Relaxed crystal structures

ZnTeO3 (Pbca), relaxed in r2SCAN:
{"group": "Pbca", "cell": {"a": 7.375, "b": 6.341, "c": 12.32}, "sites": [["Zn", "8c", 0.1099, 0.121, 0.91], ["Te", "8c", 0.9381, 0.5903, 0.8567], ["O", "8c", 0.9638, 0.8439, 0.9351], ["O", "8c", 0.1567, 0.4701, 0.9101], ["O", "8c", 0.0266, 0.6953, 0.7246]]}

K3As5O9 (P31m), relaxed in r2SCAN:
{"group": "P31m", "cell": {"a": 8.348, "c": 5.58}, "sites": [["K", "3c", 0.5981, 0, 0.055], ["As", "2b", "1/3", "2/3", 0.555], ["As", "3c", 0.2518, 0, 0.5819], ["O", "6d", 0.4635, 0.1896, 0.7269], ["O", "3c", 0.3254, 0, 0.3023]]}

KAsO2 (Ibam), relaxed in r2SCAN:
{"group": "Ibam", "cell": {"a": 15.178, "b": 7.108, "c": 5.452}, "sites": [["K", "8j", 0.075, 0.1913, 0], ["As", "8j", 0.1826, 0.6415, 0], ["O", "8j", 0.1063, 0.8158, 0], ["O", "8f", 0.1343, 0.5, 0.25]]}
